Relaxed structures from a DFT study of an adlayer of TaCp on Si-terminated TaSi2(10-12)

They can include metastable forms and reference structures, such as a clean host or a free molecule. Learned potentials proposed many of the starting structures, and made any amorphous part.

A slab (C25H25Si60Ta32), relaxed in rev-vdW-DF2 with the first 45 atoms held:
142
Lattice="14.3049 0 0 -4.6427 10.6756 0 0 0 27.5" pbc="T T F"
Si 10.787 1.638 6
Si 6.519 2.264 6.038
Si -0.298 5.197 6
Si 9.74 5.822 6.038
Si 2.923 8.755 6
Si -1.344 9.381 6.038
Si 13.721 0.529 6.488
Si 2.636 4.087 6.488
Si 5.857 7.646 6.488
Ta 8.317 0.564 6.88
Si 4.068 1.101 6.86
Ta 11.538 4.123 6.88
Si 7.289 4.66 6.86
Ta 0.454 7.681 6.88
Si 10.509 8.218 6.86
Ta 0.257 3.004 7.31
Ta 3.478 6.563 7.31
Ta 6.698 10.121 7.31
Ta 1.67 0.107 7.74
Ta 4.891 3.665 7.74
Ta 8.112 7.224 7.74
Si 9.069 3.049 7.759
Si -2.015 6.607 7.759
Si 1.205 10.166 7.759
Si 12.182 1.921 8.132
Si 1.098 5.48 8.132
Si 4.319 9.038 8.132
Si 6.761 2.045 8.581
Si 2.493 2.671 8.62
Si 9.981 5.604 8.581
Si 5.714 6.229 8.62
Si -1.103 9.162 8.581
Si 8.935 9.788 8.62
Si 9.695 0.936 9.069
Si -1.389 4.494 9.069
Si 1.831 8.053 9.069
Si 0.042 1.508 9.442
Si 3.263 5.067 9.442
Si 6.483 8.625 9.442
Ta 4.291 0.971 9.461
Ta 7.512 4.53 9.461
Ta 10.733 8.088 9.461
Ta 10.536 3.411 9.891
Ta -0.548 6.97 9.891
Ta 2.672 10.528 9.891
Ta 11.945 0.528 10.345
Si 5.034 3.439 10.28
Si 8.29 7.017 10.331
Ta 4.07 7.595 10.311
Si -2.844 10.58 10.323
Ta 0.856 4.063 10.371
Si 8.199 2.303 10.716
Si 11.386 5.887 10.727
Si 0.294 9.431 10.689
Si 6 6.013 11.056
Si 4.928 10.153 11.124
Si 2.705 2.456 11.165
Si 1.687 6.596 11.219
Si 12.757 3.08 11.282
Si 9.189 9.631 11.302
Si 8.876 4.931 11.641
Si 5.661 1.337 11.699
Si -2.22 8.498 11.685
Ta 0.306 1.434 12.032
Ta 3.588 4.992 12.03
Si -0.77 5.449 12.003
Ta 6.725 8.439 12.014
Si 2.407 8.993 11.981
Si 10.385 1.954 12.205
Ta 3.321 0.229 12.378
Ta 6.495 3.738 12.362
Ta 9.757 7.392 12.449
Ta 7.894 0.807 12.816
Ta 0.027 7.972 12.825
Ta 11.122 4.518 12.914
Si 12.142 0.314 12.964
Si 4.257 7.514 12.994
Si 4.068 2.687 13.154
Si 1.252 3.845 13.22
Si 6.049 6.069 13.406
Si 5.101 9.81 13.511
Si -3.601 9.932 13.477
Si 0.868 10.346 13.615
Si 8.725 3.082 13.675
Si 1.885 6.42 13.745
Si -2.369 6.976 13.663
Si -1.153 2.974 13.868
Ta 8.37 5.524 14.199
Ta 2.081 1.559 14.62
Ta -0.544 5.504 14.586
Ta 2.823 9.027 14.598
Ta 13.7 0.729 14.896
H 5.164 1.994 15.45
H 7.449 9.035 15.65
H 10.72 0.694 15.658
C 4.194 1.813 15.915
H 9.28 7.795 15.941
H -0.565 10.247 15.969
C 8.819 6.83 16.109
C 3.639 0.536 16.208
C 11.654 0.49 16.175
H 10.576 5.45 16.192
C 7.424 6.542 16.197
H 6.607 7.254 16.157
H 5.525 9.203 16.171
C 7.723 9.932 16.196
H 3.437 3.885 16.305
C 9.512 5.589 16.252
H 8.507 0.661 16.365
C 3.301 2.809 16.398
C 8.553 4.556 16.447
C 7.268 5.14 16.401
H 0.015 7.848 16.43
C 4.461 9.167 16.35
H 6.321 4.61 16.482
C 3.592 10.294 16.492
H 8.77 3.502 16.602
C 0.612 5.67 16.645
C -1.595 6.35 16.632
C -0.257 6.809 16.562
H -2.47 6.994 16.626
H 4.098 6.971 16.619
C 3.713 7.989 16.619
H 0.101 3.479 16.721
C -0.216 4.513 16.732
C -1.57 4.937 16.732
H 1.698 5.676 16.664
H 11.874 4.283 16.793
C 2.409 0.74 16.89
C 12.415 1.442 16.893
C 2.312 9.803 16.875
C 8.916 10.126 16.945
C 2.209 2.147 17.008
C 2.398 8.392 16.971
H 12.124 2.465 17.086
H 1.439 10.41 17.101
H 9.661 9.37 17.176
H 1.628 7.741 17.348
H -2.85 10.632 17.312
C 13.591 0.807 17.369
H 1.414 2.634 17.555
H 0.025 1.251 18.026

A slab (C25H25Si60Ta32), relaxed in rev-vdW-DF2 with the first 45 atoms held:
142
Lattice="14.3049 0 0 -4.6427 10.6756 0 0 0 27.5" pbc="T T F"
Si 10.787 1.638 6
Si 6.519 2.264 6.038
Si -0.298 5.197 6
Si 9.74 5.822 6.038
Si 2.923 8.755 6
Si -1.344 9.381 6.038
Si 13.721 0.529 6.488
Si 2.636 4.087 6.488
Si 5.857 7.646 6.488
Ta 8.317 0.564 6.88
Si 4.068 1.101 6.86
Ta 11.538 4.123 6.88
Si 7.289 4.66 6.86
Ta 0.454 7.681 6.88
Si 10.509 8.218 6.86
Ta 0.257 3.004 7.31
Ta 3.478 6.563 7.31
Ta 6.698 10.121 7.31
Ta 1.67 0.107 7.74
Ta 4.891 3.665 7.74
Ta 8.112 7.224 7.74
Si 9.069 3.049 7.759
Si -2.015 6.607 7.759
Si 1.205 10.166 7.759
Si 12.182 1.921 8.132
Si 1.098 5.48 8.132
Si 4.319 9.038 8.132
Si 6.761 2.045 8.581
Si 2.493 2.671 8.62
Si 9.981 5.604 8.581
Si 5.714 6.229 8.62
Si -1.103 9.162 8.581
Si 8.935 9.788 8.62
Si 9.695 0.936 9.069
Si -1.389 4.494 9.069
Si 1.831 8.053 9.069
Si 0.042 1.508 9.442
Si 3.263 5.067 9.442
Si 6.483 8.625 9.442
Ta 4.291 0.971 9.461
Ta 7.512 4.53 9.461
Ta 10.733 8.088 9.461
Ta 10.536 3.411 9.891
Ta -0.548 6.97 9.891
Ta 2.672 10.528 9.891
Ta 11.935 0.491 10.32
Si 5.034 3.443 10.297
Ta 0.85 4.051 10.304
Si 8.291 7 10.346
Ta 4.061 7.615 10.325
Si -2.81 10.562 10.322
Si 8.174 2.313 10.7
Si 11.415 5.861 10.739
Si 0.283 9.439 10.711
Si 5.997 6.03 11.052
Si 9.202 9.569 11.068
Si 2.718 2.495 11.226
Si 12.786 3.042 11.212
Si 1.676 6.6 11.211
Si 4.932 10.145 11.202
Si 5.664 1.377 11.681
Si 8.883 4.933 11.669
Si -2.2 8.523 11.671
Ta 0.326 1.331 12.032
Si 10.281 1.92 12.017
Ta 3.586 4.983 12.033
Si -0.744 5.426 12.035
Si 2.396 9.02 11.973
Ta 6.803 8.444 12.081
Ta 3.339 0.277 12.368
Ta 6.534 3.756 12.377
Ta 9.838 7.326 12.421
Ta 7.911 0.872 12.821
Ta 11.138 4.442 12.899
Ta 0.049 8.014 12.89
Si 12.125 0.374 12.987
Si 1.215 3.822 12.976
Si 4.221 7.571 13.014
Si 4.14 2.686 13.241
Si 5.9 6.044 13.414
Si 9.279 9.637 13.425
Si 0.896 10.474 13.63
Si 12.931 2.762 13.666
Si 1.834 6.33 13.668
Si 5.058 9.921 13.684
Si 8.695 3.211 13.844
Si -2.293 6.794 13.944
Ta 8.224 5.708 14.176
Ta -2.666 9.34 14.231
Ta 10.599 1.649 14.609
Ta -0.403 5.107 14.608
Ta 2.639 8.893 14.574
H 1.66 1.565 15.332
C 1.874 0.586 15.749
H 4.091 0.553 15.707
H 6.663 7.879 15.771
H 9.332 8.024 15.782
C 3.165 0.031 15.923
H -0.415 2.319 15.919
C 7.34 7.059 15.999
C 8.755 7.14 16.008
H 2.827 6.221 16.087
H 0.447 7.546 16.051
H 5.077 9.77 16.076
C -0.354 3.366 16.195
C -3.722 10.3 16.197
C 10.132 0.063 16.299
H 1.865 3.66 16.316
C 6.971 5.713 16.303
C 9.275 5.84 16.301
C 2.659 7.274 16.296
C 1.401 7.967 16.335
H 9.514 10.458 16.262
H 11.813 4.036 16.408
C 0.86 4.06 16.438
H 5.958 5.321 16.371
H 10.328 5.58 16.381
C -1.625 9.39 16.435
H 7.651 10.246 16.355
C 11.512 0.315 16.475
C -1.44 4.249 16.525
C 8.161 4.965 16.492
C 9.403 1.258 16.595
H 8.327 1.391 16.555
C -3.012 9.138 16.617
H 8.195 3.911 16.747
C 3.665 8.187 16.695
H -0.837 8.708 16.719
H 4.713 7.941 16.838
C 1.642 9.288 16.777
C 11.644 1.641 16.939
H 0.904 10.065 16.942
C 10.361 2.241 16.984
C 0.522 5.324 16.983
C -0.884 5.464 17.002
C 3.027 9.422 17.006
H -3.433 8.243 17.063
H 12.553 2.088 17.304
H 10.141 3.242 17.341
H 1.22 6.022 17.411
H -1.441 6.326 17.364
H 3.496 10.289 17.443

A slab (C25H25Si60Ta32), relaxed in rev-vdW-DF2 with the first 45 atoms held:
142
Lattice="14.3049 0 0 -4.6427 10.6756 0 0 0 27.5" pbc="T T F"
Si 10.787 1.638 6
Si 6.519 2.264 6.038
Si -0.298 5.197 6
Si 9.74 5.822 6.038
Si 2.923 8.755 6
Si -1.344 9.381 6.038
Si 13.721 0.529 6.488
Si 2.636 4.087 6.488
Si 5.857 7.646 6.488
Ta 8.317 0.564 6.88
Si 4.068 1.101 6.86
Ta 11.538 4.123 6.88
Si 7.289 4.66 6.86
Ta 0.454 7.681 6.88
Si 10.509 8.218 6.86
Ta 0.257 3.004 7.31
Ta 3.478 6.563 7.31
Ta 6.698 10.121 7.31
Ta 1.67 0.107 7.74
Ta 4.891 3.665 7.74
Ta 8.112 7.224 7.74
Si 9.069 3.049 7.759
Si -2.015 6.607 7.759
Si 1.205 10.166 7.759
Si 12.182 1.921 8.132
Si 1.098 5.48 8.132
Si 4.319 9.038 8.132
Si 6.761 2.045 8.581
Si 2.493 2.671 8.62
Si 9.981 5.604 8.581
Si 5.714 6.229 8.62
Si -1.103 9.162 8.581
Si 8.935 9.788 8.62
Si 9.695 0.936 9.069
Si -1.389 4.494 9.069
Si 1.831 8.053 9.069
Si 0.042 1.508 9.442
Si 3.263 5.067 9.442
Si 6.483 8.625 9.442
Ta 4.291 0.971 9.461
Ta 7.512 4.53 9.461
Ta 10.733 8.088 9.461
Ta 10.536 3.411 9.891
Ta -0.548 6.97 9.891
Ta 2.672 10.528 9.891
Ta 11.943 0.525 10.337
Si 5.034 3.446 10.285
Si 8.291 7.014 10.334
Ta 4.07 7.596 10.319
Si -2.846 10.579 10.316
Ta 0.856 4.061 10.361
Si 8.196 2.305 10.72
Si 11.388 5.883 10.731
Si 0.292 9.436 10.688
Si 5.999 6.011 11.06
Si 4.927 10.159 11.133
Si 2.717 2.461 11.156
Si 1.687 6.6 11.221
Si 12.755 3.077 11.289
Si 9.185 9.628 11.295
Si 8.891 4.922 11.642
Si 5.652 1.347 11.691
Si -2.222 8.502 11.691
Ta 0.314 1.436 12.004
Ta 3.584 4.993 12.037
Si -0.763 5.449 12.011
Ta 6.719 8.44 12.012
Si 2.407 8.996 11.982
Si 10.378 1.958 12.202
Ta 3.296 0.239 12.378
Ta 6.495 3.741 12.375
Ta 9.768 7.388 12.445
Ta 7.884 0.808 12.819
Ta 0.026 7.98 12.819
Si 12.136 0.315 12.937
Ta 11.144 4.508 12.928
Si 4.249 7.511 13.027
Si 4.039 2.684 13.18
Si 1.263 3.864 13.168
Si 6.076 6.08 13.409
Si 5.091 9.784 13.527
Si -3.636 9.924 13.464
Si 0.834 10.368 13.584
Si 8.717 3.07 13.712
Si -2.332 6.968 13.663
Si 1.879 6.444 13.761
Si -1.049 2.921 13.884
Ta 8.411 5.527 14.191
Ta 1.971 1.561 14.609
Ta -0.518 5.458 14.6
Ta 2.776 9.113 14.606
Ta 13.617 0.654 14.919
H 10.64 0.968 15.394
H 5.027 1.824 15.482
H 8.92 8.075 15.682
H 7.006 9.152 15.678
C 4.053 1.671 15.944
H -0.836 10.118 15.9
C 11.471 0.673 16.03
H 10.713 6.147 16.048
C 8.688 7.055 15.96
H 6.441 6.986 16.116
C 3.424 0.418 16.183
C 9.649 6.026 16.166
C 7.396 6.473 16.15
C 7.38 10.045 16.172
H 9.28 0.284 16.418
C 3.211 2.699 16.447
H 3.425 3.764 16.392
C 8.966 4.821 16.478
C 7.573 5.089 16.453
H 0.562 7.525 16.509
C 3.861 10.219 16.527
H 6.673 0.806 16.595
H 6.779 4.365 16.621
H 1.758 5.096 16.621
C 0.692 5.298 16.643
C 0.071 6.58 16.628
C 4.049 8.812 16.643
C 2.485 10.497 16.634
H -0.22 3.258 16.669
H 9.42 3.852 16.676
C -0.347 4.329 16.705
C -1.594 5.013 16.746
C -1.329 6.407 16.709
H -2.053 7.218 16.74
H 5.004 8.298 16.659
C 12.27 1.573 16.771
H 11.733 4.552 16.817
C 2.772 8.217 16.844
C 1.801 9.269 16.835
C 2.194 0.669 16.855
H 12.071 2.629 16.881
C 2.069 2.083 17.012
H 2.596 7.167 17.048
H 0.74 9.201 17.049
C 8.535 10.15 17.001
H -3.112 10.584 17.249
H 9.162 9.329 17.337
C 13.329 0.841 17.368
H 1.281 2.601 17.542
H -0.23 1.236 18.05

A slab (C25H25Si60Ta32), relaxed in rev-vdW-DF2 with the first 45 atoms held:
142
Lattice="14.3049 0 0 -4.6427 10.6756 0 0 0 27.5" pbc="T T F"
Si 10.787 1.638 6
Si 6.519 2.264 6.038
Si -0.298 5.197 6
Si 9.74 5.822 6.038
Si 2.923 8.755 6
Si -1.344 9.381 6.038
Si 13.721 0.529 6.488
Si 2.636 4.087 6.488
Si 5.857 7.646 6.488
Ta 8.317 0.564 6.88
Si 4.068 1.101 6.86
Ta 11.538 4.123 6.88
Si 7.289 4.66 6.86
Ta 0.454 7.681 6.88
Si 10.509 8.218 6.86
Ta 0.257 3.004 7.31
Ta 3.478 6.563 7.31
Ta 6.698 10.121 7.31
Ta 1.67 0.107 7.74
Ta 4.891 3.665 7.74
Ta 8.112 7.224 7.74
Si 9.069 3.049 7.759
Si -2.015 6.607 7.759
Si 1.205 10.166 7.759
Si 12.182 1.921 8.132
Si 1.098 5.48 8.132
Si 4.319 9.038 8.132
Si 6.761 2.045 8.581
Si 2.493 2.671 8.62
Si 9.981 5.604 8.581
Si 5.714 6.229 8.62
Si -1.103 9.162 8.581
Si 8.935 9.788 8.62
Si 9.695 0.936 9.069
Si -1.389 4.494 9.069
Si 1.831 8.053 9.069
Si 0.042 1.508 9.442
Si 3.263 5.067 9.442
Si 6.483 8.625 9.442
Ta 4.291 0.971 9.461
Ta 7.512 4.53 9.461
Ta 10.733 8.088 9.461
Ta 10.536 3.411 9.891
Ta -0.548 6.97 9.891
Ta 2.672 10.528 9.891
Ta 11.936 0.491 10.321
Si 5.035 3.443 10.296
Ta 0.851 4.05 10.303
Si 8.291 7.001 10.347
Ta 4.061 7.615 10.325
Si -2.809 10.561 10.322
Si 8.173 2.314 10.7
Si 11.415 5.86 10.738
Si 0.283 9.44 10.711
Si 5.998 6.032 11.053
Si 9.203 9.569 11.069
Si 2.721 2.494 11.222
Si 12.788 3.041 11.21
Si 1.677 6.599 11.212
Si 4.933 10.145 11.203
Si 5.663 1.377 11.683
Si 8.883 4.932 11.67
Si -2.198 8.522 11.667
Ta 0.33 1.331 12.031
Si 10.281 1.919 12.015
Ta 3.588 4.983 12.032
Si -0.743 5.425 12.034
Si 2.396 9.021 11.974
Ta 6.806 8.444 12.083
Ta 3.339 0.277 12.369
Ta 6.533 3.757 12.377
Ta 9.84 7.325 12.421
Ta 7.911 0.873 12.821
Ta 11.136 4.436 12.895
Ta 0.049 8.011 12.889
Si 12.128 0.378 12.993
Si 1.227 3.818 12.971
Si 4.222 7.574 13.012
Si 4.133 2.686 13.243
Si 5.898 6.044 13.415
Si 9.28 9.636 13.427
Si 0.897 10.472 13.632
Si 12.939 2.767 13.663
Si 1.841 6.334 13.669
Si 5.062 9.927 13.687
Si 8.691 3.215 13.839
Si -2.289 6.776 13.943
Ta 8.222 5.712 14.177
Ta -2.661 9.321 14.224
Ta 10.603 1.667 14.607
Ta -0.383 5.097 14.607
Ta 2.647 8.899 14.577
H 1.621 1.516 15.369
H 4.077 0.547 15.697
C 1.86 0.539 15.773
H 6.682 7.893 15.773
H 9.353 8.014 15.783
C 3.164 0.007 15.919
H -0.446 2.292 15.907
C 7.353 7.068 16.001
C 8.768 7.136 16.01
H 2.924 6.244 16.081
H 0.502 7.495 16.078
H 5.074 9.81 16.077
C -0.34 3.337 16.175
H 1.892 3.562 16.215
C -3.711 10.229 16.219
C 10.129 0.1 16.305
C 6.973 5.725 16.305
C 9.277 5.833 16.3
C 2.723 7.288 16.304
H 9.522 10.365 16.301
C 0.905 3.989 16.376
H 5.957 5.343 16.376
H 10.328 5.564 16.373
C 1.445 7.944 16.354
C -1.596 9.354 16.41
H 7.648 10.278 16.376
C 11.509 0.348 16.489
H 8.326 1.432 16.547
H 11.86 4.077 16.478
C 8.156 4.966 16.49
C 9.402 1.297 16.591
C -1.383 4.255 16.55
C -2.975 9.074 16.608
H 8.18 3.912 16.745
C 3.703 8.23 16.695
H -0.794 8.678 16.665
H 4.758 8.01 16.834
C 1.652 9.274 16.786
C 0.631 5.26 16.935
C 11.641 1.674 16.951
C 10.36 2.278 16.982
C -0.768 5.448 17.009
H -3.375 8.165 17.046
C 3.034 9.449 17.003
H 0.894 10.031 16.954
H 12.547 2.118 17.324
H 10.141 3.282 17.332
H 1.37 5.927 17.339
H -1.282 6.325 17.398
H 3.479 10.333 17.429

A slab (C30H30Si60Ta33), relaxed in rev-vdW-DF2 with the first 45 atoms held:
153
Lattice="14.3049 0 0 -4.6427 10.6756 0 0 0 27.5" pbc="T T F"
Si 10.787 1.638 6
Si 6.519 2.264 6.038
Si -0.298 5.197 6
Si 9.74 5.822 6.038
Si 2.923 8.755 6
Si -1.344 9.381 6.038
Si 13.721 0.529 6.488
Si 2.636 4.087 6.488
Si 5.857 7.646 6.488
Ta 8.317 0.564 6.88
Si 4.068 1.101 6.86
Ta 11.538 4.123 6.88
Si 7.289 4.66 6.86
Ta 0.454 7.681 6.88
Si 10.509 8.218 6.86
Ta 0.257 3.004 7.31
Ta 3.478 6.563 7.31
Ta 6.698 10.121 7.31
Ta 1.67 0.107 7.74
Ta 4.891 3.665 7.74
Ta 8.112 7.224 7.74
Si 9.069 3.049 7.759
Si -2.015 6.607 7.759
Si 1.205 10.166 7.759
Si 12.182 1.921 8.132
Si 1.098 5.48 8.132
Si 4.319 9.038 8.132
Si 6.761 2.045 8.581
Si 2.493 2.671 8.62
Si 9.981 5.604 8.581
Si 5.714 6.229 8.62
Si -1.103 9.162 8.581
Si 8.935 9.788 8.62
Si 9.695 0.936 9.069
Si -1.389 4.494 9.069
Si 1.831 8.053 9.069
Si 0.042 1.508 9.442
Si 3.263 5.067 9.442
Si 6.483 8.625 9.442
Ta 4.291 0.971 9.461
Ta 7.512 4.53 9.461
Ta 10.733 8.088 9.461
Ta 10.536 3.411 9.891
Ta -0.548 6.97 9.891
Ta 2.672 10.528 9.891
Ta 11.941 0.489 10.308
Si 5.079 3.442 10.339
Ta 0.843 4.063 10.309
Si 8.276 6.999 10.324
Ta 4.091 7.598 10.313
Si -2.802 10.537 10.323
Si 8.164 2.316 10.741
Si 11.334 5.89 10.742
Si 0.309 9.432 10.734
Si 2.769 2.459 11.049
Si 12.78 3.036 11.186
Si 5.953 6.015 11.22
Si 1.723 6.585 11.193
Si 9.178 9.561 11.159
Si 4.902 10.16 11.21
Si 5.661 1.38 11.654
Si 8.878 4.939 11.73
Si -2.18 8.404 11.709
Ta 0.369 1.439 12.009
Si 10.319 1.838 12.015
Ta 3.57 4.87 12.034
Si -0.87 5.519 11.97
Ta 6.777 8.559 11.983
Si 2.487 8.958 12.003
Ta 3.296 0.176 12.433
Ta 6.557 3.824 12.453
Ta 9.729 7.386 12.461
Ta 11.136 4.344 12.822
Ta 7.888 0.803 12.853
Ta 0.105 7.942 12.86
Si 12.298 0.33 12.955
Si 0.967 4.062 12.952
Si 4.409 7.369 12.992
Si 7.284 6.446 13.285
Si -3.975 9.927 13.259
Si 2.634 2.482 13.409
Si 13.019 2.856 13.67
Si 1.894 6.301 13.677
Si 5.085 9.894 13.695
Si 0.924 10.304 13.829
Si 8.679 3.011 13.888
Ta 4.992 2.125 14.122
Si 11.194 6.307 14.348
Ta -0.615 5.49 14.492
Ta -2.203 8.62 14.454
Ta 10.797 1.66 14.601
Ta 2.776 8.673 14.584
Ta 8.901 5.293 14.818
H 5.854 4.851 15.088
C 5.49 3.916 15.498
H 1.953 0.779 15.595
H 3.272 4.255 15.581
H 0.839 3.462 15.807
C 4.129 3.62 15.79
H 8.198 10.332 15.768
H -0.216 10.438 15.887
H 7.358 2.743 15.971
C 6.276 2.813 15.983
C -2.432 10.484 16.004
C 12.151 0.409 16.141
H 3.673 6.113 16.18
H 6.885 7.312 16.183
H 9.469 7.864 16.186
C -1.132 9.939 16.165
H -1.659 4.478 16.26
C 12.443 1.778 16.395
H -0.882 2.242 16.352
C 4.076 2.35 16.426
C 3.332 7.124 16.369
H 5.244 8.223 16.416
C 10.79 0.182 16.482
C 5.4 1.858 16.542
C 7.668 6.632 16.498
C 9.046 6.935 16.522
C 4.166 8.261 16.498
C -3.355 9.522 16.481
H 5.667 9.899 16.478
C 0.567 4.211 16.556
H 1.134 6.875 16.611
C 1.991 7.537 16.607
H 9.879 9.677 16.556
C -0.723 4.862 16.712
C -1.249 8.634 16.696
H 3.18 1.868 16.797
C 11.247 2.403 16.849
C 3.343 9.388 16.809
C 10.217 1.415 16.904
C -2.63 8.382 16.902
C 2.002 8.925 16.884
H 5.708 0.928 17.008
C 7.503 5.312 16.983
C 9.75 5.774 16.985
H -0.453 7.955 16.968
H 3.661 10.407 16.988
H 11.15 3.439 17.151
H 6.563 4.824 17.184
C 8.78 4.769 17.246
H 10.815 5.678 17.165
H 1.142 9.524 17.156
H 9.202 1.571 17.259
H -3.035 7.507 17.384
H 8.973 3.778 17.643
C 1.332 4.537 17.687
H 2.356 4.216 17.874
C -0.702 5.535 17.974
H -1.518 6.112 18.404
C 0.55 5.335 18.555
H 0.888 5.761 19.498

A slab (C30H30Si60Ta33), relaxed in rev-vdW-DF2 with the first 45 atoms held:
153
Lattice="14.3049 0 0 -4.6427 10.6756 0 0 0 27.5" pbc="T T F"
Si 10.787 1.638 6
Si 6.519 2.264 6.038
Si -0.298 5.197 6
Si 9.74 5.822 6.038
Si 2.923 8.755 6
Si -1.344 9.381 6.038
Si 13.721 0.529 6.488
Si 2.636 4.087 6.488
Si 5.857 7.646 6.488
Ta 8.317 0.564 6.88
Si 4.068 1.101 6.86
Ta 11.538 4.123 6.88
Si 7.289 4.66 6.86
Ta 0.454 7.681 6.88
Si 10.509 8.218 6.86
Ta 0.257 3.004 7.31
Ta 3.478 6.563 7.31
Ta 6.698 10.121 7.31
Ta 1.67 0.107 7.74
Ta 4.891 3.665 7.74
Ta 8.112 7.224 7.74
Si 9.069 3.049 7.759
Si -2.015 6.607 7.759
Si 1.205 10.166 7.759
Si 12.182 1.921 8.132
Si 1.098 5.48 8.132
Si 4.319 9.038 8.132
Si 6.761 2.045 8.581
Si 2.493 2.671 8.62
Si 9.981 5.604 8.581
Si 5.714 6.229 8.62
Si -1.103 9.162 8.581
Si 8.935 9.788 8.62
Si 9.695 0.936 9.069
Si -1.389 4.494 9.069
Si 1.831 8.053 9.069
Si 0.042 1.508 9.442
Si 3.263 5.067 9.442
Si 6.483 8.625 9.442
Ta 4.291 0.971 9.461
Ta 7.512 4.53 9.461
Ta 10.733 8.088 9.461
Ta 10.536 3.411 9.891
Ta -0.548 6.97 9.891
Ta 2.672 10.528 9.891
Ta 11.954 0.487 10.316
Si 5.06 3.414 10.31
Ta 0.86 4.039 10.293
Ta 4.064 7.635 10.324
Si -2.813 10.546 10.331
Si 8.317 7.013 10.371
Si 8.175 2.309 10.723
Si 11.396 5.879 10.753
Si 0.258 9.443 10.754
Si 2.729 2.412 11.12
Si 6 6.031 11.053
Si 12.759 3.057 11.185
Si 1.697 6.617 11.176
Si 4.926 10.157 11.198
Si 9.16 9.552 11.258
Si 8.909 4.926 11.624
Si 5.683 1.261 11.715
Si -2.201 8.486 11.722
Ta 0.311 1.435 11.97
Si 10.332 1.85 12.007
Ta 3.592 5.004 11.973
Si -0.746 5.38 12.014
Si 2.342 9.099 12.043
Ta 6.754 8.431 12.055
Ta 6.513 3.72 12.415
Ta 3.305 0.258 12.466
Ta 9.809 7.373 12.541
Ta 0.031 7.892 12.839
Ta 7.958 0.885 12.877
Si 1.333 3.873 12.917
Ta 11.123 4.388 12.873
Si 12.243 0.281 12.981
Si 4.193 7.624 12.978
Si 3.856 2.801 13.196
Si -3.747 10.059 13.29
Si 5.751 5.983 13.426
Si 12.933 2.737 13.622
Si 1.909 6.384 13.623
Si 5.099 9.929 13.669
Si 8.723 3.192 13.909
Si -2.188 6.608 13.901
Ta 8.139 5.678 14.029
Si 0.14 9.86 14.412
Ta 5.602 1.584 14.466
Ta 10.652 1.644 14.59
Ta -0.228 4.998 14.562
Ta 2.64 8.923 14.612
H 9.806 8.131 14.714
Ta -2.182 8.928 14.862
C 9.148 7.331 15.12
H 7.183 8.403 15.128
H 6.511 4.335 15.463
C 7.779 7.559 15.471
H 3.886 4.017 15.677
H 10.578 5.707 15.788
C 9.571 6.117 15.788
H 13.379 1.557 15.92
C 6.031 3.487 15.916
H 2.528 5.637 15.851
H 1.804 3.074 16.025
C 4.635 3.31 16.018
H 5.361 9.455 15.995
H 1.796 0.922 16.124
C 1.533 5.291 16.103
C 12.34 1.622 16.232
H 11.849 3.826 16.235
C 7.34 6.459 16.248
H 4.572 6.89 16.177
C 4.361 9.12 16.235
C 1.174 3.929 16.253
H 9.481 9.807 16.338
C 11.553 2.808 16.44
C 8.44 5.578 16.445
H 0.347 7.17 16.446
C 3.967 7.767 16.387
C 6.678 2.363 16.487
C 0.413 6.092 16.516
C -2.733 10.586 16.503
H 7.872 0.346 16.567
C 11.539 0.508 16.586
H 7.75 2.236 16.581
C -3.782 9.626 16.583
C 3.258 9.948 16.613
H 7.227 10.148 16.602
C 4.405 2.084 16.683
H 6.35 6.309 16.666
C -0.119 3.888 16.825
C 10.298 2.409 16.942
C -1.531 9.956 16.942
C 5.659 1.493 16.965
H 3.435 1.692 16.954
H 8.396 4.666 17.03
C -0.606 5.212 16.964
C 2.684 7.769 16.979
C 10.291 1.004 17.053
C -3.229 8.411 17.061
C 2.215 9.087 17.064
H -0.566 10.416 17.064
H -0.599 3.002 17.2
H 9.501 3.078 17.245
H 10.532 7.502 17.281
C -1.84 8.61 17.262
H -1.569 5.504 17.377
H 2.186 6.915 17.398
H 9.521 0.416 17.524
H 5.824 0.586 17.529
H 1.254 9.367 17.482
H -1.143 7.873 17.651
